Relaxed surfaces of HfSn2 (P6222)

Miller indices refer to the conventional cell with roughly a = 5.5 Å, c = 7.6 Å. A slab's termination, or an adsorbate's site, needn't be the most stable one. Unless it was free, the lattice is the bulk crystal's, which may come from another functional.

A (11-21) slab (12 Hf and 24 Sn atoms), relaxed in RPBE:
36
Lattice="9.5558 0 0 4.6542 8.3458 0 0 0 23.7787" pbc="T T F"
Sn 7.498 5.473 7.356
Sn 5.737 8.236 7.513
Sn 4.049 5.739 7.688
Sn 6.977 0.544 7.804
Hf 9.178 2.632 7.863
Hf 5.662 3.22 8.064
Sn 2.722 2.386 8.18
Sn 10.466 5.217 8.268
Hf 8.839 7.949 8.51
Sn 9.206 0.686 10.177
Sn 7.602 3.644 10.212
Hf 6.012 6.363 10.157
Hf 11.78 6.894 10.308
Sn 3.833 4.221 10.417
Sn 5.613 1.323 10.572
Hf 10.522 3.342 10.874
Sn 2.64 0.677 10.997
Sn 8.928 6.197 11.044
Sn 5.836 4.381 12.735
Sn 4.164 7.185 12.782
Hf 7.553 1.598 12.905
Sn 11.707 4.902 13.207
Sn 10.043 7.868 13.361
Hf 3.838 2.23 13.47
Sn 0.957 1.454 13.602
Sn 8.712 4.295 13.567
Hf 7.111 7.008 13.622
Hf 4.349 5.311 15.269
Sn 5.943 2.561 15.511
Sn 12.186 7.945 15.599
Hf 10.026 5.783 15.715
Hf 8.828 2.427 15.915
Sn 2.168 3.331 15.975
Sn 3.958 0.073 16.091
Sn 5.609 8.16 16.266
Sn 7.165 5.277 16.423

A (11-21) slab with H added as an adsorbate (1 H, 12 Hf and 24 Sn atoms), relaxed in RPBE with the first 18 atoms held:
37
Lattice="9.5558 0 0 4.6542 8.3458 0 0 0 23.7787" pbc="T T F"
Sn 7.498 5.473 6.106
Sn 5.737 8.236 6.263
Sn 4.049 5.739 6.438
Sn 6.977 0.544 6.554
Hf 9.178 2.632 6.613
Hf 5.662 3.22 6.814
Sn 2.722 2.386 6.93
Sn 10.466 5.217 7.018
Hf 8.839 7.949 7.26
Sn 9.206 0.686 8.927
Hf 6.012 6.363 8.907
Sn 7.602 3.644 8.962
Hf 11.78 6.894 9.058
Sn 3.833 4.221 9.167
Sn 5.613 1.323 9.322
Hf 10.522 3.342 9.624
Sn 2.64 0.677 9.747
Sn 8.928 6.197 9.794
Sn 5.835 4.433 11.489
Sn 4.148 7.213 11.552
Hf 7.539 1.613 11.656
Sn 11.695 4.899 11.959
Sn 10.067 7.827 12.12
Hf 3.918 2.188 12.162
Sn 0.963 1.484 12.339
Hf 7.118 7.064 12.33
Sn 8.695 4.312 12.362
Hf 4.319 5.346 14.01
Sn 6.023 2.623 14.265
Sn 12.219 7.923 14.375
Sn 2.352 3.237 14.643
Hf 9.99 5.624 14.613
Hf 8.942 2.522 14.743
Sn 4.054 0.091 14.857
Sn 5.648 8.243 15.01
Sn 7.038 5.48 15.223
H 9.45 4.129 15.809

A (11-21) slab with H added as an adsorbate (1 H, 12 Hf and 24 Sn atoms), relaxed in RPBE with the first 18 atoms held:
37
Lattice="9.5558 0 0 4.6542 8.3458 0 0 0 23.7787" pbc="T T F"
Sn 7.498 5.473 6.106
Sn 5.737 8.236 6.263
Sn 4.049 5.739 6.438
Sn 6.977 0.544 6.554
Hf 9.178 2.632 6.613
Hf 5.662 3.22 6.814
Sn 2.722 2.386 6.93
Sn 10.466 5.217 7.018
Hf 8.839 7.949 7.26
Sn 9.206 0.686 8.927
Hf 6.012 6.363 8.907
Sn 7.602 3.644 8.962
Hf 11.78 6.894 9.058
Sn 3.833 4.221 9.167
Sn 5.613 1.323 9.322
Hf 10.522 3.342 9.624
Sn 2.64 0.677 9.747
Sn 8.928 6.197 9.794
Sn 5.844 4.4 11.488
Hf 7.549 1.598 11.6
Sn 4.169 7.198 11.555
Sn 11.705 4.909 11.965
Sn 10.069 7.871 12.095
Hf 3.843 2.23 12.196
Hf 7.136 7.027 12.348
Sn 0.946 1.48 12.389
Sn 8.695 4.273 12.409
Hf 4.37 5.331 14.035
Sn 5.99 2.621 14.202
Sn 12.22 7.97 14.324
Hf 10.061 5.829 14.466
Sn 2.209 3.352 14.725
Sn 3.995 0.127 14.808
Hf 8.872 2.449 14.928
Sn 5.653 8.151 15.006
Sn 7.202 5.348 15.201
H 8.283 2.154 16.673
